Relaxed surfaces of ZnTa4S8 (P63/mmc)

Miller indices refer to the conventional cell with roughly a = 6.6 Å, c = 12.2 Å. A slab's termination, or an adsorbate's site, needn't be the most stable one. Unless it was free, the lattice is the bulk crystal's, which may come from another functional.

A (0001) slab (32 S, 16 Ta and 4 Zn atoms), relaxed in r2SCAN:
52
Lattice="6.6975 0 0 0 11.6004 0 0 0 27.2784" pbc="T T F"
Zn 0 11.583 7.835
S 0 3.866 8.945
S 3.349 9.657 8.929
S 1.707 0.977 9.002
S 4.99 0.977 9.002
S 3.349 3.862 9.009
S 1.663 6.773 9.008
S 5.035 6.773 9.008
S 0 9.609 8.997
Ta 1.625 2.948 10.54
Ta 5.073 2.948 10.54
Ta 0 5.733 10.53
Ta 3.349 5.811 10.5
Ta 1.761 8.721 10.537
Ta 4.936 8.721 10.537
Ta 3.349 11.499 10.544
Ta 0 11.582 10.614
S 1.716 0.986 12.08
S 4.981 0.986 12.08
S 0 3.868 12.12
S 3.349 3.854 12.081
S 1.657 6.773 12.082
S 5.041 6.773 12.082
S 0 9.599 12.08
S 3.349 9.657 12.137
Zn 0 0.001 13.64
Zn 3.349 5.799 13.638
S 0 7.743 15.141
S 0 1.946 15.197
S 3.349 1.932 15.158
S 1.632 4.814 15.198
S 5.065 4.814 15.198
S 3.349 7.801 15.198
S 1.692 10.628 15.196
S 5.005 10.628 15.196
Ta 3.349 0.067 16.749
Ta 1.724 2.852 16.738
Ta 4.973 2.852 16.738
Ta 3.349 5.819 16.665
Ta 0 5.901 16.734
Ta 1.588 8.68 16.741
Ta 5.11 8.68 16.741
Ta 0 11.589 16.779
S 0 1.938 18.269
S 3.349 1.934 18.334
S 1.642 4.823 18.277
S 5.056 4.823 18.277
S 0 7.744 18.35
S 3.349 7.792 18.281
S 1.686 10.628 18.27
S 5.011 10.628 18.27
Zn 3.349 5.817 19.444

A (0001) slab with H added as an adsorbate (1 H, 32 S, 16 Ta and 4 Zn atoms), relaxed in r2SCAN with the first 35 atoms held:
53
Lattice="6.6975 0 0 0 11.6004 0 0 0 27.2784" pbc="T T F"
Zn 0 11.583 6.585
S 0 3.866 7.695
S 0 9.609 7.747
S 3.349 9.657 7.679
S 1.707 0.977 7.752
S 4.99 0.977 7.752
S 3.349 3.862 7.759
S 1.663 6.773 7.758
S 5.035 6.773 7.758
Ta 3.349 5.811 9.25
Ta 1.625 2.948 9.29
Ta 5.073 2.948 9.29
Ta 0 5.733 9.28
Ta 1.761 8.721 9.287
Ta 4.936 8.721 9.287
Ta 3.349 11.499 9.294
Ta 0 11.582 9.364
S 1.716 0.986 10.83
S 4.981 0.986 10.83
S 3.349 3.854 10.831
S 1.657 6.773 10.832
S 5.041 6.773 10.832
S 0 9.599 10.83
S 0 3.868 10.87
S 3.349 9.657 10.887
Zn 0 0.001 12.39
Zn 3.349 5.799 12.388
S 0 1.946 13.947
S 3.349 1.932 13.908
S 1.632 4.814 13.948
S 5.065 4.814 13.948
S 0 7.743 13.891
S 3.349 7.801 13.948
S 1.692 10.628 13.946
S 5.005 10.628 13.946
Ta 3.349 0.075 15.5
Ta 1.735 2.86 15.489
Ta 4.962 2.86 15.489
Ta 3.349 5.813 15.474
Ta 0 5.896 15.482
Ta 1.594 8.672 15.49
Ta 5.103 8.672 15.49
Ta 0 11.595 15.531
S 0 1.949 17.012
S 1.651 4.828 17.016
S 5.047 4.828 17.016
S 3.349 7.775 17.02
S 1.69 10.626 17.016
S 5.007 10.626 17.016
S 3.349 1.936 17.088
S 0 7.742 17.092
Zn 3.349 5.807 18.469
H 3.349 5.809 19.978

A (0001) slab (32 S, 16 Ta and 4 Zn atoms), relaxed in HSE06+D4 with the first 35 atoms held:
52
Lattice="6.6975 0 0 0 11.6004 0 0 0 27.2784" pbc="T T F"
Zn 0 11.583 6.585
S 0 3.866 7.695
S 0 9.609 7.747
S 3.349 9.657 7.679
S 1.707 0.977 7.752
S 4.99 0.977 7.752
S 3.349 3.862 7.759
S 1.663 6.773 7.758
S 5.035 6.773 7.758
Ta 3.349 5.811 9.25
Ta 1.625 2.948 9.29
Ta 5.073 2.948 9.29
Ta 0 5.733 9.28
Ta 1.761 8.721 9.287
Ta 4.936 8.721 9.287
Ta 3.349 11.499 9.294
Ta 0 11.582 9.364
S 1.716 0.986 10.83
S 4.981 0.986 10.83
S 3.349 3.854 10.831
S 1.657 6.773 10.832
S 5.041 6.773 10.832
S 0 9.599 10.83
S 0 3.868 10.87
S 3.349 9.657 10.887
Zn 0 0.001 12.39
Zn 3.349 5.799 12.388
S 0 1.946 13.947
S 3.349 1.932 13.908
S 1.632 4.814 13.948
S 5.065 4.814 13.948
S 0 7.743 13.891
S 3.349 7.801 13.948
S 1.692 10.628 13.946
S 5.005 10.628 13.946
Ta 3.349 5.823 15.392
Ta 3.349 0.068 15.482
Ta 1.726 2.851 15.467
Ta 4.971 2.851 15.467
Ta 0 5.907 15.46
Ta 1.58 8.681 15.471
Ta 5.118 8.681 15.471
Ta 0 11.589 15.504
S 0 1.936 16.982
S 1.634 4.823 16.991
S 5.063 4.823 16.991
S 3.349 7.803 16.995
S 1.688 10.624 16.986
S 5.01 10.624 16.986
S 3.349 1.933 17.052
S 0 7.743 17.072
Zn 3.349 5.825 18.141

A (0001) slab with H added as an adsorbate (1 H, 32 S, 16 Ta and 4 Zn atoms), relaxed in HSE06+D4 with the first 35 atoms held:
53
Lattice="6.6975 0 0 0 11.6004 0 0 0 27.2784" pbc="T T F"
Zn 0 11.583 6.585
S 0 3.866 7.695
S 0 9.609 7.747
S 3.349 9.657 7.679
S 1.707 0.977 7.752
S 4.99 0.977 7.752
S 3.349 3.862 7.759
S 1.663 6.773 7.758
S 5.035 6.773 7.758
Ta 3.349 5.811 9.25
Ta 1.625 2.948 9.29
Ta 5.073 2.948 9.29
Ta 0 5.733 9.28
Ta 1.761 8.721 9.287
Ta 4.936 8.721 9.287
Ta 3.349 11.499 9.294
Ta 0 11.582 9.364
S 1.716 0.986 10.83
S 4.981 0.986 10.83
S 3.349 3.854 10.831
S 1.657 6.773 10.832
S 5.041 6.773 10.832
S 0 9.599 10.83
S 0 3.868 10.87
S 3.349 9.657 10.887
Zn 0 0.001 12.39
Zn 3.349 5.799 12.388
S 0 1.946 13.947
S 3.349 1.932 13.908
S 1.632 4.814 13.948
S 5.065 4.814 13.948
S 0 7.743 13.891
S 3.349 7.801 13.948
S 1.692 10.628 13.946
S 5.005 10.628 13.946
Ta 3.349 0.08 15.486
Ta 1.753 2.86 15.474
Ta 4.945 2.86 15.474
Ta 3.349 5.816 15.456
Ta 0 5.91 15.466
Ta 1.584 8.666 15.475
Ta 5.113 8.666 15.475
Ta 0 11.586 15.514
S 0 1.952 16.97
S 1.646 4.828 16.981
S 5.052 4.828 16.981
S 3.349 7.778 16.984
S 1.696 10.623 16.986
S 5.002 10.623 16.986
S 3.349 1.933 17.07
S 0 7.744 17.076
Zn 3.349 5.82 18.464
H 3.349 5.814 19.984
